Relaxed structures: amorphous Ge32Sb10Te58

A learned potential made each cell by melting and quenching, and set its density. DFT then relaxed only the atoms.

A cell of the glass (Ge26Sb8Te47), relaxed in r2SCAN-D3:
81
Lattice="13.7449 0 0 0 13.7449 0 0 0 13.7449" pbc="T T T"
Te 0.265 2.721 0.193
Te 4.83 3.911 0.333
Ge 1.267 12.934 0.505
Te 1.999 10.271 0.583
Te 12.415 8.543 0.817
Te 7.289 7.099 0.945
Ge 12.891 4.794 1.552
Ge 4.728 6.355 1.67
Te 3.467 0.523 1.868
Ge 2.509 3.21 1.863
Te 1.408 6.152 1.916
Te 11.792 1.258 2.662
Te 10.436 11.06 2.688
Sb 9.045 13.602 2.782
Te 8.734 3.607 2.863
Te 6.562 11.726 2.901
Ge 2.597 10.662 3.31
Ge 8.23 9.661 3.374
Ge 11.233 4.286 3.524
Sb 7.979 6.438 3.576
Te 13.377 12.862 3.568
Te 10.925 6.992 3.785
Te 4.57 8.895 3.858
Ge 1.919 0.478 3.993
Te 5.021 5.032 4.089
Te 0.41 9.341 4.23
Te 5.866 1.436 4.288
Te 1.157 3.016 4.472
Sb 0.874 6.393 4.721
Ge 3.5 6.904 5.152
Ge 5.873 12.738 5.311
Te 3.163 12.584 5.775
Te 9.559 0.079 5.957
Te 8.96 10.107 5.986
Te 11.374 3.805 6.107
Sb 7.724 2.242 6.289
Ge 10.658 6.428 6.562
Ge 0.804 9.724 6.901
Te 7.708 7.8 7.017
Ge 5.411 9.37 7.1
Te 12.499 11.541 7.139
Te 0.304 1.119 7.348
Te 3.636 3.368 7.309
Ge 7.725 12.295 7.256
Ge 0.938 3.874 7.392
Te 13.105 7.508 7.485
Te 3.688 7.342 7.753
Ge 3.096 0.75 7.951
Te 6.882 4.888 8.266
Te 6.331 0.979 8.522
Ge 10.679 10.154 8.775
Te 10.246 2.292 8.936
Ge 13.692 12.871 9.084
Te 5.988 10.779 9.345
Ge 5.145 3.247 9.592
Te 2.165 11.584 9.677
Ge 8.875 4.367 9.856
Ge 1.14 7.363 9.929
Te 9.685 12.421 9.903
Te 0.189 4.84 10.05
Te 10.362 6.462 9.989
Sb 8.393 8.689 10.095
Te 12.563 9.382 10.594
Te 2.5 1.557 10.722
Ge 11.958 13.176 10.935
Sb 4.284 9.02 10.998
Te 6.294 7.013 11.198
Te 11.737 2.098 11.279
Ge 3.927 5.075 11.803
Ge 1.758 3.806 11.903
Ge 2.507 12.987 11.961
Te 7.712 3.699 12.096
Te 5.065 12.811 12.502
Te 2.465 7.193 12.557
Ge 11.286 10.007 12.749
Te 8.707 9.731 12.869
Te 11.513 6.142 13.496
Te 12.155 12.39 13.464
Te 8.586 0.03 13.64
Sb 4.855 10.251 13.583
Sb 9.755 2.518 13.67

A cell of the glass (Ge26Sb8Te47), relaxed in r2SCAN-D3:
81
Lattice="13.7449 0 0 0 13.7449 0 0 0 13.7449" pbc="T T T"
Ge 11.991 11.553 0.32
Sb 8.684 3.122 0.68
Te 9.998 9.864 0.73
Te 10.756 0.072 0.837
Ge 3.753 2.471 1.047
Te 2.215 10.204 1.019
Te 10.888 5.105 1.211
Sb 1.128 6.328 1.349
Te 3.927 6.757 1.286
Ge 0.417 11.995 1.462
Te 1.24 2.242 1.895
Ge 11.388 7.871 2.028
Te 7.004 8.429 2.557
Ge 6.782 0.433 2.666
Te 4.624 12.601 2.946
Te 5.243 2.702 3.174
Te 13.67 9.104 3.297
Te 9.944 12.189 3.342
Te 1.311 4.593 3.542
Ge 9.307 7.709 3.573
Te 0.348 13.184 3.784
Te 11.267 2.309 3.926
Ge 3.306 0.827 4.131
Te 8.368 5.196 4.212
Ge 6.997 10.589 4.359
Ge 3.069 8.149 4.635
Ge 10.025 0.343 5.066
Sb 12.931 11.046 5.225
Ge 10.483 4.297 5.402
Te 4.19 5.758 5.359
Te 12.013 6.375 5.4
Te 9.08 9.268 5.739
Te 7.605 1.081 5.795
Sb 6.595 7.276 5.801
Te 4.924 9.642 6.079
Ge 0.557 5.433 6.619
Te 0.473 2.163 6.689
Te 1.446 8.018 6.9
Te 3.934 0.803 7.047
Te 1.304 11.217 7.166
Te 7.016 12.51 7.156
Te 11.247 13.209 7.293
Sb 5.562 3.781 7.751
Ge 1.553 0.047 7.872
Te 9.934 3.576 7.89
Ge 11.98 1.94 8.053
Ge 3.851 7.092 8.164
Ge 9.275 11.45 8.318
Sb 10.65 6.663 8.377
Te 6.915 6.206 8.488
Te 11.805 9.352 8.639
Te 3.003 4.579 9.046
Te 13.25 5.65 9.247
Ge 5.308 0.193 9.467
Te 6.668 10.002 9.572
Te 6.865 2.367 9.757
Ge 0.337 8.303 9.862
Te 12.912 1.93 10.47
Te 3.099 11.434 10.483
Ge 1.445 13.623 10.463
Te 9.398 12.462 10.911
Te 3.495 1.556 11.073
Te 9.456 6.672 11.066
Ge 6.688 12.239 11.112
Te 3.458 7.975 11.152
Sb 10.753 9.414 11.414
Ge 3.352 5.389 11.62
Te 12.898 11.527 11.608
Ge 6.189 8.393 11.72
Te 9.556 2.945 11.762
Ge 10.982 0.745 11.952
Sb 11.767 5.353 12.215
Te 13.01 7.993 12.484
Te 1.123 4.521 12.836
Ge 3.681 11.664 13.053
Ge 4.14 0.413 13.422
Te 6.145 10.664 13.375
Te 0.946 0.183 13.518
Te 6.802 0.646 13.581
Ge 4.593 4.61 13.679
Te 7.107 5.335 13.706

A cell of the glass (Ge26Sb8Te47), relaxed in r2SCAN-D3:
81
Lattice="13.7449 0 0 0 13.7449 0 0 0 13.7449" pbc="T T T"
Te 2.287 5.543 0.314
Sb 2.629 2.652 0.487
Te 6.353 3.705 0.564
Te 4.462 13.533 0.627
Ge 6.271 11.495 0.675
Sb 13.149 9.843 0.841
Te 9.254 5.75 1.077
Ge 8.909 2.942 1.292
Te 2.303 9.747 1.415
Te 8.14 13.199 1.528
Ge 12.627 3.214 1.731
Ge 5.933 7.813 2.106
Ge 11.63 5.46 2.224
Te 13.553 7.256 2.223
Te 11.287 1.047 2.394
Te 5.639 10.293 2.945
Te 9.689 9.004 2.97
Te 4.511 2.723 3.112
Te 1.097 3.036 3.11
Ge 10.329 11.803 3.124
Ge 8.032 6.84 3.193
Te 3.867 6.726 3.279
Ge 0.25 0.289 3.596
Ge 5.127 0.13 3.758
Te 13.029 10.943 4.049
Te 7.858 2.582 4.057
Ge 11.948 8.333 4.472
Te 2.748 12.904 4.546
Te 11.133 5.195 4.839
Ge 4.759 4.837 5.011
Sb 10.309 1.747 5.247
Ge 7.33 5.18 5.178
Ge 2.142 10.201 5.433
Te 9.392 12.715 5.514
Te 0.916 7.26 5.818
Ge 13.545 4.665 6.068
Te 13.204 0.879 6.23
Te 6.137 0.681 6.409
Te 7.66 7.666 6.489
Te 4.384 9.179 6.842
Sb 12.198 11.809 6.825
Te 2.665 2.891 6.911
Ge 3.378 6.697 6.864
Te 11.198 8.895 7.207
Ge 1.938 0.064 7.345
Ge 8.424 4.347 7.371
Te 1.083 10.955 7.841
Te 4.581 12.623 7.936
Ge 9.833 6.491 7.955
Ge 4.893 2.341 8.098
Te 9.772 2.301 8.34
Ge 13.568 7.894 8.308
Te 12.48 5.212 8.517
Te 6.095 4.612 8.59
Te 7.621 10.534 8.852
Ge 8.631 13.453 8.918
Sb 6.543 7.905 9.111
Te 2.709 6.79 9.531
Te 11.07 12.5 9.734
Sb 1.518 4.216 9.814
Te 0.869 0.754 9.895
Ge 9.991 9.87 10.041
Te 4.457 0.874 10.27
Te 8.884 6.837 10.416
Ge 0.401 12.055 10.736
Te 3.207 11.032 11.264
Te 3.88 3.416 11.531
Te 7.566 13.603 11.507
Te 7.399 3.72 11.735
Te 13.328 8.875 11.777
Ge 6.734 10.725 11.909
Ge 0.492 5.015 12.19
Te 10.013 2.852 12.291
Te 12.061 6.441 12.257
Sb 2.914 8.314 12.572
Te 9.318 10.07 12.8
Te 13.411 2.634 12.997
Sb 9.873 12.914 12.98
Te 5.777 8.005 13.129
Te 0.077 12.791 13.591
Ge 2.543 11.944 13.65

A cell of the glass (Ge25Sb8Te46), relaxed in r2SCAN-D3:
79
Lattice="13.636 0 0 0 13.636 0 0 0 13.636" pbc="T T T"
Ge 7.628 1.129 0.012
Te 13.171 5.928 0.022
Te 6.034 9.101 0.04
Te 1.674 2.035 0.485
Ge 12.042 1.284 0.818
Te 9.037 6.008 0.807
Ge 8.49 11.215 0.772
Te 6.605 3.198 1.199
Te 9.602 0.114 1.484
Te 13.508 9.189 1.605
Ge 0.405 11.808 1.756
Sb 4.688 1.293 2.011
Ge 12.822 5.336 2.618
Ge 6.529 8.785 2.675
Te 3.284 11.244 2.842
Te 11.229 3.355 2.932
Te 5.749 6.279 2.873
Te 8.84 9.812 3.141
Te 6.442 13.013 3.179
Ge 1.845 9.1 3.307
Te 1.668 4.861 3.497
Te 0.947 1.182 3.819
Ge 3.366 7.123 3.809
Te 11.785 11.627 3.801
Te 11.387 7.152 4.044
Te 4.71 3.198 4.382
Te 8.61 4.616 4.481
Te 4.962 9.772 4.581
Ge 12.277 9.367 5.234
Ge 1.276 12.495 5.297
Ge 2.814 1.832 5.478
Sb 6.796 0.484 5.704
Te 9.607 1.379 5.729
Ge 6.347 5.544 5.713
Te 1.162 9.268 5.907
Ge 11.281 13.042 6.006
Sb 1.007 5.573 6.321
Ge 10.06 5.964 6.271
Te 3.705 6.654 6.434
Te 7.094 7.987 6.592
Te 3.616 13.288 6.629
Te 11.803 3.999 7.011
Sb 7.172 11.686 7.191
Te 10.646 9.181 7.285
Ge 9.859 11.677 7.427
Te 13.468 13.49 7.37
Te 1.884 3.137 7.588
Te 6.708 4.132 8.1
Te 4.033 10.404 8.295
Ge 9.106 1.42 8.865
Ge 4.151 4.613 8.85
Ge 7.316 6.699 8.989
Te 13.443 10.509 8.988
Te 6.753 13.609 9.276
Ge 12.391 4.843 9.417
Te 1.034 6.288 9.564
Te 10.566 12.864 9.706
Te 7.907 9.865 9.892
Ge 2.137 11.274 9.883
Te 4.857 7.214 10.198
Te 2.239 0.178 10.419
Te 10.341 6.168 10.401
Te 12.727 2.507 10.587
Ge 5.31 9.923 10.647
Sb 13.492 8.532 11.036
Ge 8.336 12.209 11.188
Te 4.543 3.31 11.294
Te 8.59 2.386 11.547
Te 2.192 9.778 12.038
Sb 1.799 4.017 12.111
Sb 8.493 8.046 12.431
Ge 11.044 2.687 12.553
Sb 5.481 5.772 12.681
Ge 10.795 5.12 12.821
Te 10.453 9.998 12.931
Ge 1.997 13.177 13.01
Te 12.867 12.603 13.067
Te 5.633 13.205 13.216
Te 2.851 6.186 13.632

A cell of the glass (Ge26Sb8Te47), relaxed in r2SCAN-D3:
81
Lattice="13.7449 0 0 0 13.7449 0 0 0 13.7449" pbc="T T T"
Sb 0.194 13.249 0.119
Sb 3.278 5.973 0.171
Te 11.08 12.916 0.369
Te 6.556 5.579 0.704
Ge 7.985 2.196 0.863
Te 7.394 13.142 0.947
Ge 10.366 6.921 1.031
Te 11.492 9.354 1.232
Te 3.942 9.513 1.317
Ge 0.999 9.399 1.595
Ge 3.477 12.064 1.711
Te 0.226 2.482 1.836
Ge 8.097 7.135 2.074
Te 10.989 4.904 2.468
Te 7.385 9.586 2.58
Te 4.903 2.128 2.744
Te 1.036 12.018 2.737
Ge 5.354 13.329 2.745
Te 3.229 5.245 3
Ge 0.466 5.766 3.148
Ge 2.419 2.749 3.331
Ge 9.957 9.715 3.369
Ge 8.717 13.343 3.357
Te 8.964 2.133 3.453
Te 1.098 8.202 4.227
Te 10.748 11.991 4.34
Te 7.716 5.897 4.391
Te 13.345 0.792 4.805
Te 6.741 12.389 4.78
Te 11.373 8.034 4.879
Ge 3.674 7.856 5.128
Ge 11.786 2.986 5.299
Ge 10.322 5.566 5.316
Te 3.925 10.579 5.44
Ge 6.58 8.092 5.561
Te 0.021 4.854 5.723
Ge 1.775 2.585 5.817
Te 3.061 0.011 5.861
Te 0.059 10.818 6.406
Te 3.884 4.15 6.518
Te 8.516 9.715 7.01
Ge 0.643 13.36 6.971
Ge 4.98 1.489 7.228
Te 8.071 2.937 7.259
Sb 9.014 0.287 7.471
Ge 11.084 8.82 7.552
Te 2.792 7.587 7.684
Te 6.231 6.511 7.797
Te 11.687 2.342 7.891
Ge 3.807 9.952 7.975
Te 6.414 12.839 8.133
Ge 0.601 1.867 8.434
Te 10.344 6.284 8.387
Ge 8.199 7.907 8.995
Ge 0.086 10.539 8.985
Ge 3.707 4.285 9.381
Te 0.902 4.533 9.407
Ge 5.826 9.122 9.375
Te 3.637 1.55 9.517
Te 2.475 11.736 9.464
Te 0.003 8.063 9.722
Sb 9.222 3.467 9.808
Te 11.831 12.076 9.822
Te 9.33 0.559 10.333
Te 10.173 10.042 10.737
Sb 6.475 13.649 10.863
Te 0.087 0.987 11.014
Te 6.695 3.738 11.09
Te 4.416 7.691 11.192
Te 6.413 10.848 11.499
Ge 0.903 3.351 11.753
Sb 7.105 6.437 11.795
Ge 12.128 8.62 11.89
Te 10.45 6.359 12.161
Sb 3.466 10.577 12.164
Te 0.435 10.688 12.613
Te 3.384 3.434 12.71
Te 3.501 13.364 13.19
Te 10.396 1.788 13.403
Sb 12.856 4.23 13.536
Te 0.557 6.669 13.627

A cell of the glass (Ge26Sb8Te47), relaxed in r2SCAN-D3:
81
Lattice="13.7449 0 0 0 13.7449 0 0 0 13.7449" pbc="T T T"
Te 13.209 10.625 0.201
Sb 10.425 10.271 0.324
Ge 6.505 0.294 0.507
Ge 12.604 6.454 0.474
Te 4.307 1.88 0.701
Te 7.044 10.98 0.655
Ge 12.11 2.35 1.047
Te 2.742 11.997 1.011
Te 10.621 0.119 1.456
Ge 5.693 4.101 1.655
Te 3.047 4.907 1.651
Ge 0.985 13.737 1.687
Ge 9.202 5.738 1.776
Ge 12.712 12.406 2.026
Te 6.925 7.148 2.615
Sb 3.77 7.436 2.753
Ge 10.488 9.541 2.937
Te 13.235 3.621 3.008
Te 0.987 8.234 3.001
Te 8.885 3.31 3.233
Ge 4.078 1.144 3.405
Te 10.948 7.033 3.428
Te 4.91 10.29 3.587
Sb 2.104 10.883 3.609
Te 1.269 1.481 3.883
Te 8.295 10.37 4.066
Te 6.857 0 4.304
Te 12.248 11.07 4.27
Te 4.711 3.453 4.736
Ge 9.497 12.654 4.852
Ge 10.148 3.093 5.463
Ge 5.052 12.029 5.488
Te 11.889 1.16 5.606
Ge 13.629 7.962 5.635
Te 5.119 7.028 5.665
Te 2.771 13.23 5.858
Ge 6.281 1.871 6.073
Te 1.211 5.677 6.288
Te 11.198 5.272 6.542
Te 1.772 9.692 6.912
Ge 2.987 7.339 7.118
Te 9.022 8.571 7.086
Ge 8.529 5.783 7.185
Te 8.369 2.72 7.354
Te 0.961 2.105 7.473
Te 8.723 12.663 7.599
Ge 6.401 8.404 7.744
Te 5.679 11.001 7.809
Ge 10.976 0.34 7.904
Te 5.211 0.798 8.245
Te 12.55 11.934 8.289
Te 5.157 4.76 8.437
Ge 3.344 2.689 8.507
Te 12.306 7.916 8.62
Ge 11.68 5.119 9.299
Ge 10.173 10.966 9.281
Te 3.557 7.49 9.712
Ge 1.891 9.533 9.674
Ge 9.676 8.33 9.75
Te 11.347 2.107 9.869
Te 9.011 5.511 9.894
Ge 0.3 1.663 10.051
Te 2.527 11.942 10.504
Te 6.896 9.258 10.642
Sb 8.137 1.459 10.834
Sb 5.736 3.301 10.803
Sb 13.605 12.79 10.836
Sb 13.411 8.824 11.022
Te 2.871 2.583 11.096
Te 9.916 12.571 11.464
Te 5.857 13.471 11.603
Ge 7.52 11.45 11.875
Te 0.5 6.361 11.964
Te 6.286 5.205 12.812
Ge 3.439 5.909 12.761
Te 10.245 7.638 13.122
Te 11.175 4.258 13.304
Te 0.447 1.521 13.431
Te 8.382 2.155 13.544
Te 3.842 8.488 13.601
Sb 6.744 8.204 13.653
